Relaxed structures from a DFT study of Mo on In's site in In2O3 (Ia-3)

They can include metastable forms and reference structures, such as a clean host or a free molecule. Learned potentials proposed many of the starting structures, and made any amorphous part.

A periodic cell (In63MoO96, charge +3), relaxed in HSE06:
160
Lattice="-10.1395 0 10.1395 -10.1395 0 -10.1395 0 -10.1395 -10.1395" pbc="T T T"
O -8.965 -9.027 -16.771
O -11.729 -8.941 -16.338
In -10.131 -7.6 -15.541
In -7.599 -9.806 -15.208
O -13.628 -8.94 -14.072
O -9.024 -8.584 -14.014
O -11.258 -6.64 -14.014
O -6.266 -9.04 -13.615
In -14.87 -10.138 -12.685
In -9.79 -10.134 -12.67
In -12.667 -7.599 -12.651
In -7.619 -7.592 -12.695
In -10.488 -5.07 -12.674
O -11.333 -9.031 -11.7
O -8.952 -6.181 -11.713
O -14.107 -8.581 -11.34
O -6.205 -6.623 -11.347
O -11.708 -6.264 -11.253
O -11.258 -3.499 -11.335
O -8.572 -8.911 -11.243
O -3.936 -8.598 -11.241
In -10.162 -7.596 -10.492
In -2.466 -9.834 -10.212
In -7.633 -5.389 -10.163
In -12.674 -4.734 -10.152
In -12.672 -9.807 -10.139
In -15.211 -7.607 -9.799
In -5.104 -7.551 -9.839
In -10.131 -2.539 -9.808
O -6.569 -8.991 -8.978
O -16.772 -8.943 -9.019
O -1.201 -8.58 -8.958
O -9.044 -6.623 -8.966
O -3.527 -6.331 -9.01
O -13.652 -6.244 -9.02
O -8.579 -3.872 -9.018
O -11.73 -1.199 -9.01
O -11.238 -8.58 -8.935
O -14.131 -3.462 -8.939
O -14.002 -9.018 -8.573
O -16.414 -6.184 -8.577
O -6.284 -6.215 -8.57
O -11.339 -3.967 -8.591
O -8.966 -1.113 -8.577
O -4.011 -9.191 -8.449
In -7.666 -7.594 -7.677
In -17.745 -7.615 -7.602
In -12.666 -7.595 -7.606
In -2.498 -7.556 -7.584
In -14.886 -5.071 -7.613
In -9.797 -5.061 -7.601
In -4.747 -5.068 -7.596
In -12.637 -2.583 -7.626
In -7.606 -2.524 -7.607
In -10.494 0 -7.604
O -14.149 -0.946 -6.761
O -8.861 -9.033 -6.641
O -11.328 -6.171 -6.629
O -1.2 -6.172 -6.619
O -6.275 -3.955 -6.632
O -16.423 -3.924 -6.64
O -5.952 -8.834 -6.485
O -16.324 -8.576 -6.253
O -3.992 -6.678 -6.27
O -14.09 -6.603 -6.26
O -9.041 -3.499 -6.266
O -11.341 -1.559 -6.251
O -11.669 -8.937 -6.18
O -18.718 -6.267 -6.19
O -8.545 -6.288 -6.201
O -3.512 -3.896 -6.189
O -13.666 -3.808 -6.199
O -6.632 -1.196 -6.19
In -10.135 -7.59 -5.403
In -15.244 -2.588 -5.37
In -5.071 -2.533 -5.41
In -7.646 -9.852 -5.052
In -12.676 -5.403 -5.07
In -2.535 -5.406 -5.057
In -7.604 -4.721 -5.072
In -17.773 -4.751 -5.047
In -12.606 -0.305 -4.997
In -15.206 -7.608 -4.725
In -5.016 -7.587 -4.685
In -10.137 -2.542 -4.721
O -16.77 -6.27 -3.959
O -6.62 -6.285 -3.992
O -11.715 -3.87 -3.966
O -1.569 -3.876 -3.956
O -14.076 -1.542 -3.969
O -13.642 -8.941 -3.923
O -9.018 -8.588 -3.888
O -11.25 -6.627 -3.87
O -16.345 -3.517 -3.862
O -6.187 -3.504 -3.854
O -3.968 -1.559 -3.869
O -8.564 -1.201 -3.937
O -6.252 -9.022 -3.639
O -14.015 -6.186 -3.499
O -3.863 -6.175 -3.495
O -19.091 -3.958 -3.496
O -8.941 -3.96 -3.503
O -11.316 -1.125 -3.486
In -7.61 -7.596 -2.553
In -2.527 -2.541 -2.558
In -12.672 -7.592 -2.533
In -15.55 -5.07 -2.535
In -10.482 -5.07 -2.535
In -5.415 -5.07 -2.535
In -17.758 -2.548 -2.514
In -12.672 -2.548 -2.536
In -7.61 -2.543 -2.516
In -4.731 -0.001 -2.524
O -11.316 -9.014 -1.584
O -8.941 -6.179 -1.567
O -14.015 -3.953 -1.571
O -3.862 -3.964 -1.575
O -16.405 -1.1 -1.595
O -6.252 -1.117 -1.431
O -6.187 -6.635 -1.216
O -11.25 -3.512 -1.2
O -19.163 -1.555 -1.195
O -9.017 -1.552 -1.181
O -8.564 -8.938 -1.132
O -11.714 -6.27 -1.104
O -16.77 -3.869 -1.111
O -6.619 -3.854 -1.078
O -13.642 -1.198 -1.146
O -3.488 -1.199 -1.137
In -5.016 -2.552 -0.385
In -10.137 -7.597 -0.349
In -15.205 -2.532 -0.345
In -7.604 -5.418 0.002
In -12.676 -4.736 0
In -17.739 -0.334 -0.001
In -7.646 -0.288 -0.018
In -10.135 -2.549 0.334
O -8.545 -3.851 1.131
O -11.669 -1.202 1.11
O -9.042 -6.641 1.196
O -14.09 -3.536 1.19
O -16.324 -1.563 1.183
O -5.952 -1.305 1.415
O -11.328 -3.969 1.559
O -8.86 -1.106 1.572
In -9.797 -5.079 2.531
In -12.666 -2.544 2.536
In -15.542 0 2.535
In -10.472 0 2.535
Mo -5.322 0 2.535
In -7.666 -2.545 2.607
O -14.001 -1.122 3.504
O -9.044 -3.516 3.896
O -11.238 -1.56 3.865
O -6.569 -1.149 3.909
In -12.672 -0.333 5.069
In -10.162 -2.544 5.422
O -8.572 -1.228 6.174
O -11.334 -1.109 6.63
In -9.79 -0.005 7.601

A periodic cell (In63MoO96, charge +2, net moment 1 μB), relaxed in HSE06:
160
Lattice="-10.1395 0 10.1395 -10.1395 0 -10.1395 0 -10.1395 -10.1395" pbc="T T T"
O -8.964 -9.026 -16.775
O -11.731 -8.947 -16.334
In -10.14 -7.604 -15.548
In -7.603 -9.801 -15.209
O -13.633 -8.945 -14.079
O -9.024 -8.578 -14.017
O -11.257 -6.639 -14.014
O -6.266 -9.037 -13.623
In -9.797 -10.133 -12.678
In -4.729 -10.137 -12.666
In -12.67 -7.601 -12.66
In -7.613 -7.593 -12.688
In -10.486 -5.069 -12.674
O -11.335 -9.028 -11.701
O -8.949 -6.18 -11.71
O -8.577 -8.917 -11.252
O -14.106 -8.579 -11.34
O -3.941 -8.585 -11.285
O -6.196 -6.632 -11.334
O -11.709 -6.263 -11.254
O -11.257 -3.5 -11.334
In -10.157 -7.595 -10.491
In -2.509 -9.81 -10.175
In -7.621 -5.398 -10.153
In -12.672 -9.803 -10.138
In -12.674 -4.73 -10.145
In -15.21 -7.606 -9.799
In -5.091 -7.584 -9.811
In -10.14 -2.535 -9.8
O -6.618 -8.985 -8.972
O -16.773 -8.944 -9.021
O -1.181 -8.574 -8.954
O -9.043 -6.625 -8.959
O -13.647 -6.254 -9.021
O -3.52 -6.301 -9.013
O -8.578 -3.873 -9.02
O -11.731 -1.192 -9.015
O -11.239 -8.579 -8.937
O -14.123 -3.484 -8.944
O -14.004 -9.021 -8.573
O -16.41 -6.187 -8.577
O -6.28 -6.209 -8.563
O -11.344 -3.953 -8.58
O -8.964 -1.113 -8.574
O -4.001 -9.106 -8.505
In -7.652 -7.6 -7.66
In -17.747 -7.612 -7.603
In -12.666 -7.6 -7.605
In -2.533 -7.586 -7.591
In -14.879 -5.074 -7.608
In -9.8 -5.059 -7.604
In -4.74 -5.065 -7.601
In -12.672 -2.552 -7.618
In -7.608 -2.527 -7.606
In -10.499 0 -7.604
O -14.14 -1.032 -6.704
O -8.876 -9.03 -6.634
O -11.326 -6.176 -6.631
O -1.205 -6.185 -6.629
O -6.27 -3.952 -6.632
O -16.419 -3.929 -6.646
O -5.94 -8.794 -6.445
O -16.327 -8.575 -6.256
O -3.984 -6.654 -6.265
O -14.089 -6.618 -6.262
O -9.036 -3.502 -6.263
O -11.321 -1.565 -6.256
O -11.672 -8.941 -6.183
O -18.717 -6.266 -6.189
O -8.546 -6.285 -6.197
O -3.507 -3.885 -6.187
O -13.659 -3.837 -6.196
O -6.634 -1.195 -6.189
In -10.134 -7.593 -5.405
In -15.23 -2.555 -5.398
In -5.07 -2.533 -5.41
In -7.64 -9.847 -5.057
In -12.676 -5.404 -5.071
In -2.534 -5.409 -5.064
In -17.76 -4.741 -5.056
In -7.602 -4.723 -5.071
In -12.649 -0.329 -5.034
In -15.206 -7.607 -4.725
In -5.025 -7.602 -4.705
In -10.141 -2.538 -4.723
O -16.77 -6.266 -3.956
O -6.619 -6.286 -3.99
O -11.71 -3.872 -3.961
O -1.569 -3.876 -3.955
O -13.641 -8.942 -3.94
O -9.02 -8.587 -3.884
O -11.25 -6.63 -3.872
O -16.336 -3.506 -3.875
O -6.186 -3.505 -3.857
O -14.081 -1.554 -3.924
O -3.966 -1.56 -3.869
O -8.565 -1.199 -3.941
O -6.259 -9.026 -3.615
O -14.014 -6.185 -3.502
O -3.866 -6.181 -3.498
O -19.088 -3.959 -3.499
O -8.939 -3.958 -3.501
O -11.324 -1.119 -3.498
In -7.607 -7.599 -2.552
In -12.672 -7.597 -2.535
In -15.549 -5.069 -2.535
In -10.482 -5.069 -2.535
In -5.41 -5.07 -2.535
In -17.752 -2.546 -2.521
In -12.672 -2.542 -2.535
In -7.607 -2.539 -2.517
In -2.53 -2.538 -2.549
In -14.868 -0.002 -2.543
O -11.324 -9.019 -1.572
O -8.939 -6.181 -1.568
O -14.014 -3.954 -1.568
O -3.866 -3.958 -1.571
O -16.405 -1.102 -1.587
O -6.259 -1.113 -1.455
O -6.186 -6.634 -1.213
O -11.25 -3.509 -1.198
O -19.163 -1.56 -1.192
O -9.02 -1.552 -1.185
O -8.565 -8.939 -1.128
O -11.709 -6.267 -1.109
O -16.769 -3.872 -1.114
O -6.619 -3.853 -1.079
O -13.641 -1.197 -1.129
O -3.493 -1.194 -1.13
In -5.025 -2.537 -0.365
In -10.141 -7.6 -0.347
In -15.206 -2.531 -0.344
In -7.602 -5.416 0.001
In -12.676 -4.734 0.001
In -17.743 -0.338 0
In -7.64 -0.292 -0.013
In -10.134 -2.546 0.335
O -8.547 -3.854 1.128
O -11.672 -1.198 1.113
O -9.036 -6.637 1.194
O -14.089 -3.52 1.193
O -16.327 -1.564 1.186
O -5.939 -1.344 1.375
O -11.326 -3.963 1.561
O -8.875 -1.109 1.564
In -9.8 -5.08 2.534
In -12.666 -2.539 2.536
In -15.546 0 2.535
In -10.468 0 2.535
Mo -5.361 0 2.535
In -7.652 -2.539 2.591
O -14.004 -1.118 3.504
O -9.042 -3.514 3.89
O -11.239 -1.56 3.867
O -6.618 -1.154 3.902
In -12.672 -0.335 5.068
In -10.157 -2.544 5.422
O -8.577 -1.221 6.183
O -11.336 -1.111 6.631
In -9.797 -0.005 7.608

A periodic cell (In63MoO96, charge +1, net moment 2 μB), relaxed in HSE06:
160
Lattice="-10.1395 0 10.1395 -10.1395 0 -10.1395 0 -10.1395 -10.1395" pbc="T T T"
In -10.486 -10.137 -17.745
O -8.949 -9.021 -16.763
O -11.708 -8.943 -16.325
In -10.139 -7.604 -15.547
In -7.604 -9.803 -15.211
O -13.643 -8.943 -14.093
O -9.018 -8.578 -13.989
O -11.253 -6.636 -14.013
O -6.266 -9.043 -13.63
In -14.865 -10.137 -12.673
In -4.731 -10.122 -12.661
In -12.674 -7.602 -12.677
In -7.596 -7.607 -12.678
In -10.486 -5.07 -12.674
O -11.304 -9.015 -11.699
O -8.95 -6.224 -11.705
O -14.085 -8.572 -11.334
O -3.952 -8.569 -11.332
O -6.191 -6.646 -11.332
O -11.708 -6.258 -11.255
O -11.263 -3.497 -11.337
O -8.524 -9.019 -11.192
In -10.152 -7.596 -10.476
In -12.669 -9.796 -10.14
In -2.543 -9.796 -10.138
In -7.606 -5.421 -10.139
In -12.678 -4.723 -10.137
In -15.21 -7.604 -9.798
In -5.059 -7.596 -9.802
In -10.142 -2.533 -9.798
O -6.688 -9.019 -9.087
O -16.776 -8.942 -9.021
O -13.647 -6.262 -9.025
O -3.503 -6.258 -9.023
O -8.576 -3.885 -9.025
O -11.718 -1.193 -9.031
O -11.259 -8.568 -8.946
O -1.127 -8.572 -8.944
O -9.021 -6.646 -8.946
O -14.107 -3.497 -8.931
O -14.012 -9.03 -8.576
O -3.907 -9.015 -8.579
O -16.409 -6.18 -8.575
O -6.261 -6.224 -8.573
O -11.337 -3.953 -8.576
O -8.951 -1.116 -8.573
In -10.48 -10.122 -7.617
In -17.745 -7.602 -7.601
In -12.681 -7.602 -7.603
In -7.616 -7.607 -7.601
In -2.537 -7.602 -7.602
In -14.865 -5.076 -7.6
In -9.8 -5.069 -7.604
In -4.725 -5.07 -7.604
In -12.672 -2.537 -7.599
In -7.606 -2.537 -7.608
O -8.945 -9.043 -6.648
O -11.336 -6.185 -6.638
O -1.197 -6.182 -6.633
O -16.401 -3.956 -6.637
O -6.265 -3.962 -6.636
O -14.019 -1.118 -6.638
O -16.327 -8.576 -6.257
O -6.193 -8.578 -6.289
O -14.096 -6.637 -6.263
O -3.959 -6.636 -6.265
O -9.024 -3.506 -6.263
O -11.257 -1.563 -6.264
O -11.706 -8.942 -6.188
O -18.716 -6.259 -6.18
O -8.578 -6.27 -6.185
O -13.643 -3.877 -6.183
O -3.502 -3.871 -6.183
O -6.634 -1.198 -6.186
In -10.145 -7.606 -5.413
In -15.205 -2.541 -5.408
In -5.07 -2.534 -5.414
In -7.607 -9.803 -5.067
In -12.675 -5.414 -5.069
In -2.536 -5.412 -5.069
In -17.744 -4.727 -5.067
In -7.607 -4.727 -5.072
In -12.675 -0.341 -5.069
In -15.206 -7.606 -4.726
In -5.072 -7.604 -4.732
In -10.146 -2.541 -4.731
O -13.645 -8.942 -3.951
O -16.773 -6.27 -3.954
O -6.635 -6.259 -3.959
O -11.708 -3.877 -3.956
O -1.57 -3.87 -3.956
O -9.024 -8.576 -3.882
O -11.255 -6.637 -3.876
O -16.327 -3.506 -3.876
O -6.19 -3.487 -3.863
O -14.094 -1.563 -3.875
O -3.983 -1.553 -3.857
O -8.571 -1.199 -3.943
O -6.263 -9.021 -3.515
O -14.015 -6.185 -3.501
O -3.875 -6.182 -3.506
O -19.086 -3.962 -3.503
O -8.95 -3.956 -3.502
O -11.332 -1.118 -3.501
In -12.67 -7.602 -2.536
In -7.606 -7.602 -2.538
In -15.551 -5.069 -2.535
In -10.485 -5.076 -2.539
In -5.411 -5.068 -2.538
In -17.744 -2.537 -2.531
In -12.679 -2.537 -2.54
In -7.622 -2.547 -2.533
In -2.548 -2.534 -2.537
In -9.797 -0.009 -2.541
O -11.339 -9.03 -1.563
O -8.942 -6.18 -1.564
O -14.014 -3.953 -1.563
O -3.883 -3.948 -1.558
O -16.399 -1.116 -1.566
O -6.383 -1.013 -1.431
O -6.185 -6.624 -1.196
O -11.244 -3.497 -1.207
O -19.163 -1.566 -1.194
O -8.969 -1.532 -1.154
O -8.575 -8.942 -1.118
O -11.704 -6.262 -1.114
O -16.775 -3.885 -1.114
O -6.634 -3.85 -1.113
O -13.632 -1.193 -1.108
O -3.562 -1.19 -1.114
In -10.141 -7.604 -0.34
In -15.209 -2.533 -0.341
In -5.075 -2.545 -0.319
In -7.606 -5.409 0
In -12.673 -4.723 -0.002
In -17.745 -0.341 0
Mo -7.606 -0.319 0
In -10.136 -2.545 0.319
O -8.577 -3.85 1.114
O -11.649 -1.19 1.115
O -9.027 -6.624 1.197
O -14.088 -3.497 1.198
O -16.327 -1.566 1.195
O -6.242 -1.532 1.155
O -8.829 -1.013 1.431
O -11.328 -3.948 1.559
In -9.8 -5.068 2.539
In -12.664 -2.534 2.538
In -7.589 -2.547 2.533
In -15.552 -0.001 2.535
In -5.414 -0.009 2.542
O -14.004 -1.115 3.508
O -9.021 -3.487 3.864
O -11.228 -1.553 3.858
O -6.64 -1.199 3.943
In -12.675 -0.336 5.07
In -10.141 -2.534 5.415
O -8.577 -1.198 6.187
O -11.347 -1.115 6.632
In -9.799 -0.001 7.605

A periodic cell (In63MoO96, charge +3), relaxed in DD-r2SCAN (23.2% exact exchange):
160
Lattice="-10.079 0 10.079 -10.079 0 -10.079 0 -10.079 -10.079" pbc="T T T"
O -8.911 -8.975 -16.67
O -11.661 -8.885 -16.239
In -10.072 -7.554 -15.447
In -7.555 -9.747 -15.117
O -13.55 -8.884 -13.994
O -8.975 -8.531 -13.927
O -11.191 -6.601 -13.927
O -6.233 -8.988 -13.533
In -14.784 -10.077 -12.609
In -9.734 -10.072 -12.594
In -12.594 -7.553 -12.577
In -7.575 -7.545 -12.619
In -10.427 -5.039 -12.598
O -11.269 -8.978 -11.63
O -8.898 -6.141 -11.642
O -14.027 -8.528 -11.275
O -6.166 -6.586 -11.279
O -11.19 -3.477 -11.269
O -8.519 -8.855 -11.169
O -3.917 -8.548 -11.176
O -11.641 -6.227 -11.183
In -10.102 -7.549 -10.427
In -2.456 -9.776 -10.146
In -12.598 -9.748 -10.078
In -7.587 -5.358 -10.1
In -12.601 -4.706 -10.09
In -5.069 -7.507 -9.78
In -15.122 -7.56 -9.741
In -10.072 -2.524 -9.749
O -16.674 -8.887 -8.968
O -3.504 -6.291 -8.96
O -13.571 -6.21 -8.968
O -8.528 -3.848 -8.967
O -11.661 -1.194 -8.957
O -6.524 -8.945 -8.919
O -11.169 -8.528 -8.879
O -1.191 -8.529 -8.903
O -8.99 -6.586 -8.907
O -14.051 -3.442 -8.881
O -13.918 -8.967 -8.522
O -6.246 -6.18 -8.517
O -16.32 -6.143 -8.524
O -11.275 -3.946 -8.538
O -8.911 -1.103 -8.526
O -3.98 -9.131 -8.394
In -17.64 -7.569 -7.556
In -12.593 -7.551 -7.56
In -7.617 -7.547 -7.622
In -14.798 -5.042 -7.566
In -9.74 -5.031 -7.555
In -4.719 -5.037 -7.551
In -12.565 -2.566 -7.578
In -7.562 -2.509 -7.561
In -10.431 0 -7.559
In -2.486 -7.513 -7.54
O -14.059 -0.946 -6.724
O -8.807 -8.982 -6.603
O -11.264 -6.132 -6.59
O -1.195 -6.133 -6.579
O -16.325 -3.898 -6.6
O -6.241 -3.935 -6.594
O -5.922 -8.768 -6.439
O -16.225 -8.525 -6.218
O -14.01 -6.565 -6.223
O -3.971 -6.636 -6.237
O -8.495 -6.251 -6.158
O -18.607 -6.231 -6.15
O -13.583 -3.787 -6.157
O -8.992 -3.477 -6.23
O -11.27 -1.549 -6.214
O -11.601 -8.883 -6.139
O -3.492 -3.869 -6.149
O -6.595 -1.192 -6.15
In -10.078 -7.545 -5.37
In -5.043 -2.518 -5.377
In -15.148 -2.572 -5.338
In -7.602 -9.788 -5.02
In -12.602 -5.371 -5.038
In -2.522 -5.373 -5.028
In -17.666 -4.721 -5.017
In -7.561 -4.692 -5.04
In -12.534 -0.303 -4.971
In -15.116 -7.563 -4.697
In -4.992 -7.542 -4.662
In -10.079 -2.525 -4.693
O -6.583 -6.25 -3.971
O -13.562 -8.887 -3.902
O -8.969 -8.536 -3.862
O -16.671 -6.233 -3.938
O -1.562 -3.851 -3.935
O -11.646 -3.844 -3.944
O -13.996 -1.531 -3.941
O -8.515 -1.195 -3.916
O -11.182 -6.588 -3.844
O -16.245 -3.492 -3.838
O -6.149 -3.483 -3.829
O -3.948 -1.551 -3.842
O -6.219 -8.971 -3.612
O -13.93 -6.147 -3.476
O -3.841 -6.136 -3.476
O -18.977 -3.937 -3.475
O -8.887 -3.938 -3.48
O -11.253 -1.115 -3.464
In -7.565 -7.552 -2.537
In -12.598 -7.548 -2.517
In -15.458 -5.039 -2.519
In -10.421 -5.039 -2.519
In -5.383 -5.039 -2.519
In -17.654 -2.533 -2.498
In -12.597 -2.531 -2.521
In -7.565 -2.527 -2.502
In -2.515 -2.526 -2.541
In -4.705 -0.002 -2.509
O -11.253 -8.964 -1.575
O -8.887 -6.141 -1.558
O -13.93 -3.932 -1.562
O -3.841 -3.943 -1.563
O -16.312 -1.091 -1.585
O -6.219 -1.107 -1.427
O -6.148 -6.596 -1.209
O -11.182 -3.49 -1.194
O -19.054 -1.547 -1.19
O -8.969 -1.542 -1.176
O -8.514 -8.884 -1.122
O -11.646 -6.235 -1.095
O -16.67 -3.846 -1.101
O -6.583 -3.829 -1.068
O -13.562 -1.192 -1.136
O -3.471 -1.195 -1.123
In -4.992 -2.537 -0.377
In -10.079 -7.553 -0.346
In -15.116 -2.516 -0.342
In -7.561 -5.386 0.002
In -12.602 -4.708 0
In -17.634 -0.332 -0.001
In -7.602 -0.29 -0.018
In -10.078 -2.534 0.332
O -8.496 -3.827 1.12
O -11.601 -1.196 1.101
O -8.992 -6.602 1.192
O -14.01 -3.513 1.185
O -16.226 -1.554 1.179
O -5.921 -1.31 1.4
O -11.264 -3.947 1.551
O -8.807 -1.096 1.564
In -9.74 -5.048 2.517
In -12.593 -2.527 2.521
In -15.451 0 2.52
In -10.41 0 2.52
Mo -5.301 0 2.52
In -7.616 -2.532 2.583
O -13.917 -1.112 3.483
O -11.169 -1.551 3.84
O -8.99 -3.493 3.869
O -6.524 -1.134 3.881
In -12.598 -0.331 5.039
In -10.102 -2.529 5.389
O -8.519 -1.224 6.131
O -11.269 -1.101 6.592
In -9.734 -0.006 7.555

A periodic cell (In63MoO96, charge +2, net moment 1 μB), relaxed in DD-r2SCAN (23.2% exact exchange):
160
Lattice="-10.079 0 10.079 -10.079 0 -10.079 0 -10.079 -10.079" pbc="T T T"
O -8.909 -8.975 -16.674
O -11.663 -8.891 -16.234
In -10.082 -7.559 -15.455
In -7.56 -9.743 -15.118
O -13.554 -8.889 -14
O -8.976 -8.526 -13.931
O -11.19 -6.6 -13.929
O -6.233 -8.985 -13.541
In -9.74 -10.073 -12.601
In -4.703 -10.078 -12.591
In -12.597 -7.556 -12.585
In -7.57 -7.547 -12.613
In -10.426 -5.039 -12.598
O -11.271 -8.976 -11.631
O -8.896 -6.14 -11.64
O -14.026 -8.528 -11.274
O -6.159 -6.593 -11.269
O -11.19 -3.478 -11.268
O -8.526 -8.862 -11.18
O -3.922 -8.534 -11.221
O -11.642 -6.227 -11.184
In -10.097 -7.549 -10.427
In -2.497 -9.752 -10.112
In -12.597 -9.745 -10.076
In -7.577 -5.366 -10.091
In -12.601 -4.703 -10.083
In -5.06 -7.537 -9.755
In -15.121 -7.561 -9.74
In -10.082 -2.52 -9.741
O -16.675 -8.888 -8.97
O -3.499 -6.264 -8.964
O -13.567 -6.22 -8.969
O -8.528 -3.848 -8.969
O -11.663 -1.188 -8.962
O -6.577 -8.93 -8.921
O -11.17 -8.528 -8.881
O -1.172 -8.523 -8.899
O -8.99 -6.587 -8.902
O -14.043 -3.464 -8.886
O -3.971 -9.051 -8.456
O -13.92 -8.971 -8.521
O -6.244 -6.17 -8.512
O -16.316 -6.147 -8.524
O -11.28 -3.934 -8.528
O -8.91 -1.104 -8.522
In -17.643 -7.567 -7.557
In -12.592 -7.556 -7.559
In -7.603 -7.554 -7.609
In -14.792 -5.045 -7.561
In -9.743 -5.03 -7.558
In -4.713 -5.034 -7.556
In -12.597 -2.539 -7.57
In -7.564 -2.512 -7.56
In -10.436 0 -7.559
In -2.518 -7.54 -7.547
O -14.049 -1.027 -6.661
O -8.822 -8.979 -6.595
O -11.262 -6.137 -6.591
O -1.2 -6.145 -6.59
O -16.323 -3.908 -6.606
O -6.237 -3.932 -6.593
O -5.911 -8.732 -6.401
O -16.228 -8.523 -6.221
O -14.009 -6.581 -6.226
O -3.964 -6.614 -6.231
O -8.496 -6.249 -6.156
O -13.578 -3.814 -6.153
O -8.987 -3.481 -6.227
O -11.251 -1.555 -6.219
O -11.604 -8.886 -6.143
O -18.607 -6.231 -6.148
O -3.487 -3.859 -6.148
O -6.596 -1.19 -6.148
In -10.075 -7.548 -5.372
In -15.139 -2.542 -5.362
In -5.042 -2.518 -5.377
In -7.595 -9.786 -5.025
In -12.602 -5.373 -5.039
In -2.522 -5.376 -5.034
In -17.656 -4.713 -5.026
In -7.559 -4.694 -5.039
In -12.575 -0.326 -5.005
In -15.117 -7.563 -4.697
In -5 -7.556 -4.679
In -10.082 -2.522 -4.694
O -6.582 -6.251 -3.969
O -13.561 -8.888 -3.919
O -8.971 -8.536 -3.858
O -16.671 -6.231 -3.936
O -1.563 -3.851 -3.934
O -11.641 -3.847 -3.939
O -14.001 -1.545 -3.897
O -8.516 -1.194 -3.92
O -11.182 -6.591 -3.847
O -16.238 -3.485 -3.849
O -6.147 -3.484 -3.832
O -3.947 -1.551 -3.843
O -6.225 -8.975 -3.589
O -13.93 -6.146 -3.48
O -3.844 -6.142 -3.478
O -18.975 -3.939 -3.478
O -8.885 -3.936 -3.479
O -11.261 -1.109 -3.475
In -12.598 -7.553 -2.519
In -7.563 -7.556 -2.535
In -15.457 -5.039 -2.519
In -10.421 -5.039 -2.519
In -5.379 -5.039 -2.519
In -17.649 -2.532 -2.504
In -12.598 -2.526 -2.519
In -7.563 -2.523 -2.503
In -2.518 -2.523 -2.533
In -14.782 -0.001 -2.527
O -11.261 -8.969 -1.563
O -8.885 -6.142 -1.559
O -13.929 -3.933 -1.558
O -3.844 -3.937 -1.56
O -16.312 -1.094 -1.577
O -6.225 -1.103 -1.45
O -6.147 -6.595 -1.207
O -11.182 -3.487 -1.192
O -19.054 -1.552 -1.186
O -8.971 -1.543 -1.18
O -8.516 -8.885 -1.118
O -11.641 -6.232 -1.1
O -16.671 -3.848 -1.103
O -6.582 -3.828 -1.07
O -13.561 -1.191 -1.119
O -3.475 -1.19 -1.118
In -4.999 -2.523 -0.36
In -10.082 -7.556 -0.344
In -15.117 -2.516 -0.341
In -7.559 -5.384 0.001
In -12.602 -4.706 0.001
In -17.639 -0.336 0.001
In -7.595 -0.293 -0.013
In -10.075 -2.531 0.333
O -8.497 -3.83 1.118
O -11.604 -1.192 1.104
O -8.987 -6.598 1.189
O -14.009 -3.498 1.187
O -16.229 -1.555 1.182
O -5.91 -1.346 1.362
O -11.262 -3.941 1.553
O -8.822 -1.1 1.557
In -9.743 -5.049 2.519
In -12.592 -2.523 2.521
In -15.455 0 2.52
In -10.405 0 2.52
Mo -5.331 0 2.52
In -7.603 -2.525 2.571
O -13.92 -1.108 3.483
O -11.17 -1.551 3.842
O -8.99 -3.492 3.864
O -6.577 -1.149 3.883
In -12.598 -0.333 5.038
In -10.097 -2.529 5.388
O -8.526 -1.217 6.142
O -11.272 -1.103 6.592
In -9.741 -0.006 7.562
